Relaxed structures: P6222 NbSi2(10-11) on I41/a SrZnF4(112)

3 cells of NbSi2(10-11) on 2 of SrZnF4(112), with [1-10-1] along [1-31]; the film is strained by −1.3% and −3.4% in the plane and +0.9% along its normal. The learned potential PET-MAD placed the film on the substrate, for up to three pairs of terminations. DFT then relaxed up to 6 Å on each side of the interface, with the rest of the substrate held and the rest of the film rigid, and the same atoms of each slab alone.

The interface (96 F, 36 Nb, 72 Si, 24 Sr and 24 Zn atoms), relaxed in r2SCAN+rVV10:
252
Lattice="6.9337 7.6744 0 -6.9337 7.6744 0 0 0 46.08" pbc="T T F"
F 0.668 4.002 6.553
F -3.091 6.045 6.645
F 3.843 6.046 6.645
F -5.448 8.237 6.598
F 1.486 8.237 6.598
F 0.668 11.677 6.553
F -2.77 9.31 7.033
F 4.163 9.31 7.033
Sr -0.329 1.849 7.441
Sr 3.053 3.898 7.419
Zn -3.818 7.642 7.361
Zn 3.116 7.642 7.361
Sr -0.329 9.524 7.441
Sr 3.053 11.572 7.419
Zn -0.23 5.424 7.701
Zn -0.23 13.098 7.701
F -1.505 4.032 7.965
F -1.505 11.707 7.965
F -0.849 7.189 8.141
F 6.085 7.189 8.141
F 1.585 5.677 8.31
F 1.585 13.352 8.31
F 1.681 2.374 8.76
F 1.681 10.048 8.76
F -3.639 7.492 9.305
F 3.295 7.492 9.305
F -0.96 2.141 9.806
F -0.96 9.815 9.806
F -3.381 4.119 9.882
F 3.553 4.119 9.882
F -0.558 5.351 10.233
F -0.558 13.026 10.233
Zn -1.632 3.761 10.59
Sr -1.566 7.614 10.592
Sr 5.368 7.614 10.592
Zn -5.012 9.603 10.605
Zn 1.922 9.603 10.605
Zn -1.632 11.435 10.59
Sr -5.018 5.789 10.666
Sr 1.916 5.789 10.666
F -6.055 8.001 10.912
F 0.879 8.001 10.912
F 1.25 3.528 11.445
F -3.302 9.271 11.407
F 3.632 9.271 11.407
F 1.25 11.202 11.445
F -2.959 6.078 11.923
F 3.974 6.078 11.923
F -1.505 3.515 12.517
F -1.505 11.189 12.517
F 1.22 6.066 12.995
F -1.162 7.997 13.033
F 5.771 7.997 13.033
F 1.22 13.74 12.995
F -5.357 9.283 13.531
F 1.576 9.283 13.531
Sr 0.563 3.837 13.818
Zn -2.904 5.756 13.818
Zn 4.03 5.756 13.818
Zn -6.371 7.674 13.818
Zn 0.563 7.674 13.818
Sr -2.904 9.593 13.818
Sr 4.03 9.593 13.818
Sr 0.563 11.512 13.818
F 3.017 4.147 14.104
F 3.017 11.821 14.104
F -1.178 5.434 14.603
F -3.561 7.365 14.641
F 3.373 7.365 14.641
F -1.178 13.108 14.603
F -0.836 2.241 15.119
F -0.836 9.915 15.119
F -6.315 7.352 15.713
F 0.618 7.352 15.713
F 0.961 4.159 16.229
F -3.59 9.903 16.191
F 3.343 9.903 16.191
F 0.961 11.834 16.229
F -3.234 5.446 16.727
F 3.7 5.446 16.727
Zn -0.78 1.919 17.014
Zn 2.687 3.837 17.014
Sr -0.78 5.756 17.014
Sr -4.247 7.674 17.014
Sr 2.687 7.674 17.014
Zn -0.78 9.593 17.014
Zn 2.687 11.512 17.014
Sr -0.78 13.43 17.014
F -1.794 7.984 17.3
F 5.14 7.984 17.3
F 0.945 1.596 17.799
F -1.437 3.528 17.837
F 0.945 9.271 17.799
F -1.437 11.202 17.837
F 1.288 6.078 18.315
F 1.288 13.752 18.315
F 2.742 3.515 18.909
F 2.742 11.189 18.909
F -1.505 6.016 19.342
F 5.512 6.105 19.391
F 3.103 8.152 19.393
F -3.868 7.954 19.473
F -1.109 1.582 19.988
F -1.134 9.298 19.951
Zn -2.08 7.66 20.117
Sr 1.331 1.885 20.244
Sr -2.127 3.806 20.235
Zn 1.257 5.713 20.202
Zn 4.761 7.663 20.194
Sr -2.096 11.543 20.207
Zn 1.312 13.443 20.179
F 0.315 4.079 20.331
Sr 1.332 9.661 20.256
F 0.314 11.829 20.351
F 3.108 5.597 20.768
F 0.681 7.398 20.933
F -4.001 5.295 21.088
F -6.315 7.268 21.155
F -3.627 10.212 21.53
F 3.338 9.995 21.602
F -1.998 7.115 21.947
F 4.747 7.498 22.121
F -1.607 4.163 22.607
F -1.545 12.074 22.63
F 0.825 2.215 22.702
F 0.52 10.022 22.784
F 0.918 5.351 22.865
Sr 3.305 5.586 23.134
Sr -0.024 7.67 23.253
F -4.502 7.821 23.292
Zn 3.66 9.28 23.347
Sr -3.371 5.694 23.356
Zn -3.818 9.578 23.369
Sr 6.849 7.648 23.497
F 2.397 7.87 23.53
Zn -0.049 3.719 23.722
F -1.898 9.262 23.675
F -1.521 1.825 23.964
Zn -0.702 10.912 24.042
F 2.909 3.517 24.319
F 3.023 11.1 24.317
F 1.276 13.499 24.508
F -1.316 6.088 24.57
F 4.85 6.556 24.68
Si 0.501 3.781 26.079
Si 2.858 11.218 26.097
Si -1.694 11.538 26.162
Nb -5.348 6.059 26.562
Nb -0.724 6.103 26.583
Nb 4.064 6.165 26.618
Si -5.183 8.611 26.631
Si -0.534 8.609 26.666
Si 3.995 8.735 26.687
Nb -4.025 10.835 27.122
Nb 0.605 10.804 27.219
Nb -1.735 3.152 27.273
Si -3.04 5.323 27.543
Si 1.653 5.355 27.512
Nb -2.89 7.879 27.747
Si -0.645 13.014 27.733
Nb 1.738 7.873 27.767
Nb 6.343 7.89 27.792
Si 0.579 2.458 28.197
Si -1.755 10.12 28.201
Si 2.852 10.103 28.36
Si -0.536 4.699 28.886
Si 4.052 4.657 28.866
Si 1.782 12.344 28.876
Si -5.169 7.168 28.95
Si -0.544 7.164 28.961
Si 4.078 7.159 28.983
Si -4.044 9.322 29.534
Si 0.572 9.316 29.56
Si 5.204 9.339 29.566
Si -2.956 6.47 30.015
Si 1.666 6.46 30.016
Nb -2.898 3.9 30.104
Nb 1.718 3.878 30.069
Nb -0.6 11.554 30.078
Si -0.648 14.14 30.052
Nb 0.572 0.964 30.691
Nb -1.745 8.637 30.695
Nb 2.877 8.64 30.711
Si -0.639 3.145 31.318
Nb -0.594 5.717 31.277
Nb 4.027 5.706 31.273
Si -2.964 10.811 31.312
Si 1.654 10.815 31.323
Nb 1.717 13.387 31.272
Si -4.052 7.953 31.817
Si 0.571 7.953 31.817
Si 5.193 7.953 31.817
Si 1.762 2.457 32.433
Si -0.549 10.131 32.433
Si 4.074 10.131 32.433
Si -2.86 4.978 32.488
Si 1.763 4.978 32.488
Si -0.548 12.652 32.488
Si -6.364 7.157 33.103
Si -1.741 7.157 33.103
Si 2.881 7.157 33.103
Nb -0.596 1.722 33.646
Si -0.646 4.295 33.6
Nb -2.907 9.396 33.646
Nb 1.715 9.396 33.646
Si -2.958 11.97 33.6
Si 1.665 11.97 33.6
Nb -4.054 6.467 34.227
Nb 0.568 6.467 34.227
Nb 5.191 6.467 34.227
Nb -2.903 3.554 34.803
Nb 1.719 3.555 34.803
Si -5.271 8.643 34.827
Si -0.648 8.643 34.827
Si 3.974 8.643 34.827
Nb -0.592 11.229 34.803
Si -1.742 5.766 35.359
Si 2.88 5.766 35.359
Si 0.569 13.44 35.359
Si -2.85 7.952 35.947
Si 1.772 7.952 35.947
Si 6.395 7.952 35.947
Si -0.543 2.802 36.038
Si -2.855 10.476 36.038
Si 1.768 10.476 36.038
Si -4.042 4.943 36.657
Si 0.581 4.943 36.657
Si -1.731 12.618 36.657
Si 1.718 2.133 37.116
Nb -5.212 7.249 37.095
Nb -0.59 7.249 37.095
Nb 4.033 7.249 37.095
Si -0.594 9.807 37.116
Si 4.029 9.807 37.116
Nb -1.691 4.322 37.835
Nb 2.931 4.322 37.835
Nb 0.62 11.996 37.835
Si -3.055 6.453 38.204
Si 1.567 6.453 38.204
Si -0.744 14.128 38.204
Nb -0.568 1.313 38.301
Nb -2.879 8.987 38.301
Nb 1.744 8.987 38.301
Si 0.695 3.458 38.92
Si -1.616 11.132 38.92
Si 3.006 11.132 38.92
Si -5.181 8.74 39.486
Si -0.559 8.74 39.486
Si 4.064 8.74 39.486
Si -1.238 6.433 39.597
Si 3.385 6.433 39.597
Si 1.073 14.107 39.597

The strained slab of P6222 NbSi2(10-11) alone (36 Nb and 72 Si atoms), relaxed in r2SCAN+rVV10:
108
Lattice="6.9337 7.6744 0 -6.9337 7.6744 0 0 0 26.88" pbc="T T F"
Si 0.609 3.826 6.684
Si -1.7 11.507 6.683
Si 2.922 11.507 6.684
Nb -5.256 6.096 7.234
Nb -0.635 6.096 7.233
Nb 3.992 6.097 7.233
Si -5.142 8.641 7.2
Si -0.519 8.64 7.201
Si 4.104 8.641 7.2
Nb -1.694 3.17 7.791
Nb -4.005 10.843 7.791
Nb 0.618 10.843 7.791
Si 1.66 5.351 8.241
Si -2.964 5.35 8.252
Nb -2.861 7.9 8.35
Nb 1.762 7.9 8.349
Si -0.651 13.023 8.251
Nb 6.384 7.9 8.35
Si 0.596 2.482 8.8
Si -1.715 10.157 8.799
Si 2.907 10.156 8.799
Si -0.514 4.679 9.477
Si 4.106 4.679 9.477
Si -5.14 7.181 9.549
Si -0.518 7.182 9.548
Si 4.105 7.182 9.549
Si 1.795 12.353 9.478
Si -4.019 9.352 10.133
Si 0.603 9.352 10.132
Si 5.226 9.352 10.132
Si -2.937 6.486 10.618
Si 1.686 6.486 10.618
Si -0.626 14.161 10.618
Nb -2.886 3.905 10.685
Nb 1.736 3.904 10.686
Nb -0.575 11.579 10.685
Nb 0.594 0.986 11.287
Nb -1.717 8.661 11.287
Nb 2.906 8.661 11.287
Si -0.626 3.159 11.906
Nb -0.573 5.737 11.864
Nb 4.049 5.737 11.865
Si -2.937 10.834 11.906
Si 1.685 10.834 11.906
Nb 1.738 13.412 11.865
Si -4.029 7.977 12.408
Si 0.594 7.977 12.408
Si 5.216 7.977 12.408
Si 1.785 2.481 13.024
Si -0.526 10.156 13.024
Si 4.097 10.156 13.024
Si -2.837 5.002 13.079
Si 1.786 5.002 13.079
Si -0.525 12.676 13.079
Si -6.341 7.181 13.694
Si -1.718 7.181 13.694
Si 2.904 7.181 13.694
Nb -0.573 1.746 14.237
Si -0.623 4.32 14.191
Nb -2.884 9.421 14.237
Nb 1.738 9.421 14.237
Si -2.935 11.994 14.191
Si 1.688 11.994 14.191
Nb -4.031 6.492 14.818
Nb 0.591 6.492 14.818
Nb 5.213 6.492 14.818
Nb -2.88 3.579 15.394
Nb 1.742 3.579 15.394
Si -5.248 8.668 15.418
Si -0.625 8.668 15.418
Si 3.997 8.668 15.418
Nb -0.569 11.253 15.394
Si -1.719 5.79 15.95
Si 2.903 5.79 15.95
Si 0.592 13.464 15.95
Si -2.827 7.977 16.538
Si 1.795 7.977 16.538
Si 6.418 7.977 16.538
Si -0.52 2.826 16.63
Si -2.832 10.501 16.63
Si 1.791 10.501 16.63
Si -4.019 4.968 17.248
Si 0.604 4.968 17.248
Si -1.708 12.642 17.248
Si 1.741 2.157 17.707
Nb -5.189 7.273 17.686
Nb -0.567 7.273 17.686
Nb 4.056 7.273 17.686
Si -0.571 9.831 17.707
Si 4.052 9.831 17.707
Nb -1.668 4.346 18.426
Nb 2.954 4.346 18.426
Nb 0.643 12.02 18.426
Si -3.032 6.478 18.795
Si 1.59 6.478 18.795
Si -0.721 14.152 18.795
Nb -0.545 1.337 18.892
Nb -2.856 9.012 18.892
Nb 1.767 9.012 18.892
Si 0.718 3.482 19.511
Si -1.593 11.156 19.511
Si 3.029 11.156 19.511
Si -5.158 8.764 20.077
Si -0.536 8.764 20.077
Si 4.087 8.764 20.077
Si -1.215 6.457 20.188
Si 3.408 6.457 20.188
Si 1.096 14.132 20.188

The interface (96 F, 36 Nb, 72 Si, 24 Sr and 24 Zn atoms), relaxed in r2SCAN+rVV10:
252
Lattice="6.9337 7.6744 0 -6.9337 7.6744 0 0 0 46.08" pbc="T T F"
F 0.668 4.002 6.543
F 0.668 11.677 6.543
F -3.091 6.045 6.636
F 3.843 6.046 6.636
F -5.448 8.237 6.589
F 1.486 8.237 6.589
F -2.77 9.31 7.024
F 4.163 9.31 7.024
Sr -0.329 1.849 7.432
Sr 3.053 3.898 7.409
Zn -3.818 7.642 7.351
Zn 3.116 7.642 7.351
Sr -0.329 9.524 7.432
Sr 3.053 11.572 7.409
Zn -0.23 5.424 7.692
Zn -0.23 13.098 7.692
F -1.505 4.032 7.955
F -1.505 11.707 7.955
F -0.849 7.189 8.131
F 6.085 7.189 8.131
F 1.585 5.677 8.3
F 1.585 13.352 8.3
F 1.681 2.374 8.75
F 1.681 10.048 8.75
F -3.639 7.492 9.296
F 3.295 7.492 9.296
F -0.96 2.141 9.797
F -0.96 9.815 9.797
F -3.381 4.119 9.873
F 3.553 4.119 9.873
F -0.558 5.351 10.224
F -0.558 13.026 10.224
Zn -1.632 3.761 10.58
Sr -1.566 7.614 10.583
Sr 5.368 7.614 10.583
Zn -5.012 9.603 10.595
Zn 1.922 9.603 10.595
Zn -1.632 11.435 10.58
Sr -5.018 5.789 10.656
Sr 1.916 5.789 10.656
F -6.055 8.001 10.902
F 0.879 8.001 10.902
F 1.25 3.528 11.435
F -3.302 9.271 11.398
F 3.632 9.271 11.398
F 1.25 11.202 11.435
F -2.959 6.078 11.913
F 3.974 6.078 11.913
F -1.505 3.515 12.507
F -1.505 11.189 12.507
F 1.22 6.066 12.985
F -1.162 7.997 13.023
F 5.771 7.997 13.023
F 1.22 13.74 12.985
F -5.357 9.283 13.522
F 1.576 9.283 13.522
Sr 0.563 3.837 13.808
Zn -2.904 5.756 13.808
Zn 4.03 5.756 13.808
Zn -6.371 7.674 13.808
Zn 0.563 7.674 13.808
Sr -2.904 9.593 13.808
Sr 4.03 9.593 13.808
Sr 0.563 11.512 13.808
F 3.017 4.147 14.095
F 3.017 11.821 14.095
F -1.178 5.434 14.594
F -3.561 7.365 14.631
F 3.373 7.365 14.631
F -1.178 13.108 14.594
F -0.836 2.241 15.109
F -0.836 9.915 15.109
F -6.315 7.352 15.703
F 0.618 7.352 15.703
F 0.961 4.159 16.219
F -3.59 9.903 16.181
F 3.343 9.903 16.181
F 0.961 11.834 16.219
F -3.234 5.446 16.718
F 3.7 5.446 16.718
Zn -0.78 1.919 17.004
Zn 2.687 3.837 17.004
Sr -0.78 5.756 17.004
Sr -4.247 7.674 17.004
Sr 2.687 7.674 17.004
Zn -0.78 9.593 17.004
Zn 2.687 11.512 17.004
Sr -0.78 13.43 17.004
F -1.794 7.984 17.291
F 5.14 7.984 17.291
F 0.945 1.596 17.79
F -1.437 3.528 17.828
F 0.945 9.271 17.79
F -1.437 11.202 17.828
F 1.288 6.078 18.305
F 1.288 13.752 18.305
F 2.742 3.515 18.899
F 2.742 11.189 18.899
F -1.436 6.101 19.408
F 5.444 6.067 19.381
F -3.868 7.942 19.43
F 3.046 7.987 19.423
F -1.137 9.245 19.889
F -1.104 1.599 19.96
Zn 4.792 7.682 20.127
Sr 1.357 1.907 20.187
Sr -2.108 3.866 20.183
Zn 1.245 5.766 20.194
Sr 1.283 9.591 20.229
Sr -2.105 11.489 20.221
Zn 1.353 13.405 20.184
Zn -2.162 7.67 20.276
F 0.331 11.807 20.327
F 0.331 4.1 20.392
F 2.995 5.393 20.926
F -3.861 5.449 20.988
F -6.274 7.325 21.031
F 0.642 7.351 21.085
F 3.397 9.941 21.363
F -3.454 9.804 21.469
F 4.746 7.404 22.083
F -2.088 7.313 22.163
F -1.611 4.327 22.56
F -1.647 11.955 22.558
F 0.998 2.246 22.671
F 0.395 9.924 22.669
Zn 3.778 9.137 23.048
F 1.026 12.914 23.134
F 0.864 5.38 23.204
Sr 3.302 5.627 23.276
Zn -3.933 9.515 23.309
Sr -3.499 5.615 23.379
F 2.398 7.884 23.384
Sr -0.003 15.146 23.372
F -1.37 1.817 23.533
Sr -0.055 7.674 23.469
F -4.564 7.739 23.595
Zn -0.16 3.662 23.668
Zn -0.115 11.406 23.828
F 3.095 10.833 23.957
F 2.975 3.495 24.211
F -2.223 9.086 24.464
F -1.539 13.608 24.61
F -1.661 6.389 24.881
Si -1.505 12.152 25.704
Si 3.11 10.781 25.767
Si 0.747 3.463 25.913
Si -2.517 9.187 26.243
Si 1.833 8.891 26.306
Si -0.393 1.318 26.364
Si -1.478 6.31 26.678
Nb 3.131 3.813 26.755
Nb 0.776 11.382 26.849
Nb -1.629 3.741 26.942
Si 3.168 6.341 26.876
Si 0.851 13.979 26.942
Nb -4.959 8.586 27.324
Nb 4.247 8.561 27.383
Nb -0.334 8.462 27.514
Nb -3.787 5.531 27.971
Nb 0.792 5.549 27.957
Si -1.545 10.67 27.964
Nb -1.469 13.258 28.076
Si 0.678 2.966 28.201
Si 2.992 10.665 28.199
Si -2.695 7.789 28.472
Si 1.972 7.754 28.535
Si 6.573 7.815 28.524
Si -3.753 10.015 29.099
Si -1.497 2.304 29.178
Si -1.459 4.857 29.227
Si 3.158 4.857 29.179
Si 0.82 9.981 29.183
Si 0.836 12.507 29.205
Si -4.959 7.012 29.781
Si -0.341 6.999 29.812
Si 4.266 7.016 29.837
Si 0.749 4.163 30.349
Si -1.563 11.823 30.319
Nb 0.787 1.556 30.385
Nb -1.54 9.226 30.37
Nb 3.088 9.229 30.387
Si 3.063 11.841 30.356
Nb -2.668 6.333 30.949
Nb 1.959 6.306 30.97
Nb -0.344 14.002 30.96
Nb -1.522 3.399 31.545
Nb -3.834 11.074 31.545
Nb 0.789 11.074 31.545
Si -3.883 8.498 31.595
Si 0.739 8.498 31.595
Si 5.362 8.498 31.595
Si -4.977 5.632 32.092
Si -0.355 5.632 32.092
Si 4.268 5.632 32.092
Si -6.097 7.81 32.709
Si -1.474 7.81 32.709
Si 3.148 7.81 32.709
Si 0.837 2.656 32.763
Si -1.474 10.331 32.763
Si 3.149 10.331 32.763
Si -2.667 4.836 33.379
Si 1.956 4.836 33.379
Si -0.356 12.51 33.379
Si -1.572 1.974 33.875
Nb -3.833 7.075 33.921
Nb 0.79 7.075 33.921
Nb 5.412 7.075 33.921
Si -3.883 9.649 33.875
Si 0.739 9.649 33.875
Nb -0.357 4.151 34.49
Nb -2.668 11.825 34.49
Nb 1.954 11.825 34.49
Nb 0.787 1.242 35.072
Si -1.576 6.3 35.081
Si 3.047 6.3 35.081
Nb -1.524 8.916 35.072
Nb 3.098 8.916 35.072
Si 0.736 13.975 35.081
Si -2.653 3.457 35.644
Si 1.97 3.457 35.644
Si -0.342 11.131 35.644
Si -3.784 5.622 36.241
Si 0.838 5.622 36.241
Si -1.473 13.297 36.241
Si -3.781 8.168 36.283
Si 0.842 8.168 36.283
Si 5.464 8.168 36.283
Si -0.353 2.685 36.933
Si -2.664 10.359 36.933
Si 1.959 10.359 36.933
Si -6.185 7.462 37.226
Si -1.562 7.462 37.226
Si 3.06 7.462 37.226
Nb -1.508 4.933 37.424
Nb 3.114 4.933 37.424
Nb 0.803 12.607 37.424
Nb -4.968 9.616 38.024
Nb -0.346 9.616 38.024
Nb 4.277 9.616 38.024
Nb -3.829 6.75 38.54
Nb 0.794 6.75 38.54
Nb 5.416 6.751 38.54
Si 0.83 4.19 38.599
Si -1.482 11.864 38.599
Si 3.141 11.864 38.599
Si -0.388 1.604 39.191
Si -2.699 9.279 39.191
Si 1.924 9.279 39.191
Si -6.109 7.258 39.578
Si -1.487 7.258 39.578
Si 3.136 7.258 39.578

The strained slab of P6222 NbSi2(10-11) alone (36 Nb and 72 Si atoms), relaxed in r2SCAN+rVV10:
108
Lattice="6.9337 7.6744 0 -6.9337 7.6744 0 0 0 26.88" pbc="T T F"
Si 0.791 3.15 6.513
Si -1.52 10.824 6.513
Si 3.102 10.832 6.513
Si -0.426 1.145 6.957
Si -2.738 8.819 6.957
Si 1.886 8.824 6.959
Si -1.503 6.24 7.55
Si 0.807 13.915 7.55
Nb -1.586 3.683 7.607
Nb 3.036 3.682 7.607
Si 3.119 6.24 7.551
Nb 0.724 11.357 7.608
Nb -5.009 8.497 8.097
Nb -0.387 8.498 8.097
Nb 4.236 8.498 8.097
Nb -3.821 5.5 8.703
Nb 0.802 5.501 8.704
Nb -1.509 13.175 8.704
Si 0.677 2.951 8.876
Si -1.635 10.626 8.876
Si 2.987 10.625 8.875
Si -2.709 7.734 9.215
Si 1.914 7.734 9.215
Si 6.536 7.734 9.215
Si -1.509 2.263 9.866
Si -1.489 4.802 9.923
Si 3.134 4.802 9.923
Si -3.82 9.938 9.866
Si 0.802 9.938 9.866
Si 0.823 12.476 9.923
Si -4.993 6.956 10.499
Si -0.371 6.957 10.499
Si 4.252 6.957 10.499
Nb 0.753 1.499 11.08
Si 0.721 4.113 11.06
Nb -1.559 9.173 11.08
Nb 3.064 9.173 11.08
Si -1.59 11.788 11.06
Si 3.032 11.788 11.06
Nb -2.69 6.274 11.662
Nb 1.933 6.274 11.663
Nb -0.378 13.949 11.663
Nb -1.551 3.348 12.252
Si -3.911 8.447 12.302
Si 0.711 8.447 12.302
Si 5.334 8.447 12.302
Nb -3.862 11.022 12.252
Nb 0.761 11.022 12.252
Si -5.005 5.58 12.799
Si -0.383 5.58 12.799
Si 4.24 5.581 12.799
Si -6.125 7.759 13.415
Si -1.503 7.759 13.415
Si 3.12 7.759 13.415
Si 0.809 2.605 13.47
Si -1.502 10.28 13.47
Si 3.121 10.28 13.47
Si -2.695 4.784 14.085
Si 1.927 4.784 14.085
Si -0.384 12.459 14.085
Si -1.6 1.923 14.582
Nb -3.861 7.024 14.628
Nb 0.762 7.024 14.628
Nb 5.384 7.024 14.628
Si -3.911 9.597 14.582
Si 0.711 9.597 14.582
Nb -0.385 4.1 15.196
Nb -2.696 11.774 15.196
Nb 1.926 11.774 15.196
Nb 0.759 1.19 15.779
Si -1.604 6.249 15.788
Si 3.019 6.249 15.788
Nb -1.552 8.865 15.779
Nb 3.07 8.865 15.779
Si 0.707 13.923 15.788
Si -2.681 3.406 16.351
Si 1.942 3.406 16.351
Si -0.37 11.08 16.351
Si -3.812 5.571 16.947
Si 0.81 5.571 16.947
Si -1.501 13.245 16.947
Si -3.809 8.117 16.99
Si 0.813 8.117 16.99
Si 5.436 8.117 16.99
Si -0.381 2.634 17.64
Si -2.692 10.308 17.64
Si 1.93 10.308 17.64
Si -6.213 7.41 17.933
Si -1.59 7.41 17.933
Si 3.032 7.41 17.933
Nb -1.537 4.882 18.13
Nb 3.086 4.882 18.13
Nb 0.775 12.556 18.13
Nb -4.996 9.565 18.731
Nb -0.374 9.565 18.731
Nb 4.249 9.565 18.731
Nb -3.857 6.699 19.247
Nb 0.765 6.699 19.247
Nb 5.388 6.699 19.247
Si 0.801 4.138 19.305
Si -1.51 11.813 19.305
Si 3.113 11.813 19.305
Si -0.416 1.553 19.898
Si -2.727 9.227 19.898
Si 1.895 9.227 19.898
Si -6.137 7.207 20.285
Si -1.515 7.207 20.285
Si 3.108 7.207 20.285
